Relaxed surfaces of Lu2V2O7 (C2/m)

Miller indices refer to the conventional cell with roughly a = 6.5 Å, b = 9.3 Å, c = 5.2 Å, beta = 100.0°. A slab's termination, or an adsorbate's site, needn't be the most stable one. Unless it was free, the lattice is the bulk crystal's, which may come from another functional.

A (001) slab (8 Lu, 28 O and 8 V atoms, net moment 8 μB), relaxed in r2SCAN:
44
Lattice="6.4878 0 0 0 9.2635 0 0 0 25.3476" pbc="T T F"
O 4.977 0 6.658
V 4.759 0 8.229
V 1.597 4.632 8.288
O 3.076 0 8.76
O 6.342 4.632 8.793
O 1.99 3.043 8.999
O 1.99 6.22 8.999
O 5.247 1.477 9.073
O 5.247 7.786 9.073
Lu 6.471 2.891 10.127
Lu 6.471 6.372 10.127
Lu 3.22 1.736 10.157
Lu 3.22 7.527 10.157
O 1.283 1.521 11.2
O 4.529 3.117 11.167
O 4.529 6.147 11.167
O 1.283 7.742 11.2
O 3.482 0 11.563
O 0.246 4.632 11.563
V 1.213 0 12.167
V 4.479 4.632 12.151
O 6.018 0 12.683
O 2.778 4.632 12.665
V 4.316 0 13.196
V 1.095 4.632 13.18
O 2.062 0 13.784
O 5.313 4.632 13.784
O 1.025 3.111 14.148
O 1.025 6.153 14.148
O 4.266 1.515 14.181
O 4.266 7.748 14.181
Lu 2.325 1.741 15.221
Lu 5.576 2.896 15.19
Lu 5.576 6.368 15.19
Lu 2.325 7.523 15.221
O 0.318 1.589 16.349
O 3.549 3.154 16.275
O 3.549 6.109 16.275
O 0.318 7.675 16.349
O 2.453 0 16.555
O 5.72 4.632 16.587
V 0.711 0 17.059
V 4.037 4.632 17.119
O 3.818 4.632 18.69

A (001) slab with OH added as an adsorbate (1 H, 8 Lu, 29 O and 8 V atoms, net moment 7 μB), relaxed in r2SCAN with the first 23 atoms held:
46
Lattice="6.4878 0 0 0 9.2635 0 0 0 25.3476" pbc="T T F"
O 4.977 0 5.408
V 4.759 0 6.979
V 1.597 4.632 7.038
O 3.076 0 7.51
O 6.342 4.632 7.543
O 1.99 3.043 7.749
O 1.99 6.22 7.749
O 5.247 1.477 7.823
O 5.247 7.786 7.823
Lu 3.22 1.736 8.907
Lu 6.471 2.891 8.877
Lu 6.471 6.372 8.877
Lu 3.22 7.527 8.907
O 4.529 3.117 9.917
O 4.529 6.147 9.917
O 1.283 1.521 9.95
O 1.283 7.742 9.95
O 3.482 0 10.313
O 0.246 4.632 10.313
V 1.213 0 10.917
V 4.479 4.632 10.901
O 6.018 0 11.433
O 2.778 4.632 11.415
V 4.318 0 11.945
V 1.095 4.632 11.929
O 2.067 0 12.534
O 5.31 4.632 12.536
O 4.262 1.518 12.924
O 1.023 3.115 12.9
O 1.023 6.147 12.901
O 4.262 7.746 12.924
Lu 5.573 2.887 13.943
Lu 5.573 6.376 13.944
Lu 2.315 1.74 13.962
Lu 2.316 7.523 13.962
O 0.321 1.516 15.021
O 3.541 3.153 15.019
O 3.542 6.111 15.02
O 0.321 7.747 15.021
O 2.413 0 15.323
O 5.716 4.631 15.337
V 0.716 0 15.889
V 4.029 4.632 15.863
O 3.796 4.63 17.432
O 0.133 0.002 17.563
H 0.644 9.258 18.378

A (001) slab (8 Lu, 28 O and 8 V atoms, net moment 8 μB), relaxed in HSE06+D4 with the first 23 atoms held:
44
Lattice="6.4878 0 0 0 9.2635 0 0 0 25.3476" pbc="T T F"
O 4.977 0 5.408
V 4.759 0 6.979
V 1.597 4.632 7.038
O 3.076 0 7.51
O 6.342 4.632 7.543
O 1.99 3.043 7.749
O 1.99 6.22 7.749
O 5.247 1.477 7.823
O 5.247 7.786 7.823
Lu 3.22 1.736 8.907
Lu 6.471 2.891 8.877
Lu 6.471 6.372 8.877
Lu 3.22 7.527 8.907
O 4.529 3.117 9.917
O 4.529 6.147 9.917
O 1.283 1.521 9.95
O 1.283 7.742 9.95
O 3.482 0 10.313
O 0.246 4.632 10.313
V 1.213 0 10.917
V 4.479 4.632 10.901
O 6.018 0 11.433
O 2.778 4.632 11.415
V 4.293 0 11.921
V 1.083 4.632 11.937
O 2.088 0 12.516
O 5.282 4.632 12.512
O 0.999 3.099 12.843
O 0.999 6.164 12.843
O 4.263 1.476 12.943
O 4.263 7.787 12.943
Lu 2.307 1.737 13.944
Lu 5.561 2.881 13.913
Lu 5.561 6.382 13.913
Lu 2.307 7.526 13.944
O 3.529 3.169 14.981
O 3.529 6.095 14.981
O 0.306 1.594 15.081
O 0.306 7.669 15.081
O 2.428 0 15.28
O 5.686 4.632 15.306
V 0.686 0 15.775
V 4.014 4.632 15.821
O 3.781 4.632 17.376

A (001) slab with OH added as an adsorbate (1 H, 8 Lu, 29 O and 8 V atoms, net moment 7 μB), relaxed in HSE06+D4 with the first 23 atoms held:
46
Lattice="6.4878 0 0 0 9.2635 0 0 0 25.3476" pbc="T T F"
O 4.977 0 5.408
V 4.759 0 6.979
V 1.597 4.632 7.038
O 3.076 0 7.51
O 6.342 4.632 7.543
O 1.99 3.043 7.749
O 1.99 6.22 7.749
O 5.247 1.477 7.823
O 5.247 7.786 7.823
Lu 3.22 1.736 8.907
Lu 6.471 2.891 8.877
Lu 6.471 6.372 8.877
Lu 3.22 7.527 8.907
O 4.529 3.117 9.917
O 4.529 6.147 9.917
O 1.283 1.521 9.95
O 1.283 7.742 9.95
O 3.482 0 10.313
O 0.246 4.632 10.313
V 1.213 0 10.917
V 4.479 4.632 10.901
O 6.018 0 11.433
O 2.778 4.632 11.415
V 4.292 -0.001 11.919
V 1.082 4.632 11.936
O 2.099 0 12.514
O 5.283 4.632 12.511
O 0.999 3.102 12.845
O 0.999 6.161 12.847
O 4.26 1.482 12.932
O 4.26 7.782 12.933
Lu 2.302 1.739 13.931
Lu 5.562 2.87 13.918
Lu 5.562 6.394 13.918
Lu 2.302 7.524 13.931
O 0.314 1.508 14.994
O 3.527 3.166 14.974
O 3.528 6.098 14.974
O 0.315 7.755 14.994
O 2.395 0 15.301
O 5.688 4.631 15.303
V 4.011 4.632 15.814
V 0.709 0 15.858
O 3.762 4.631 17.365
O 0.16 9.262 17.535
H 0.681 9.256 18.341
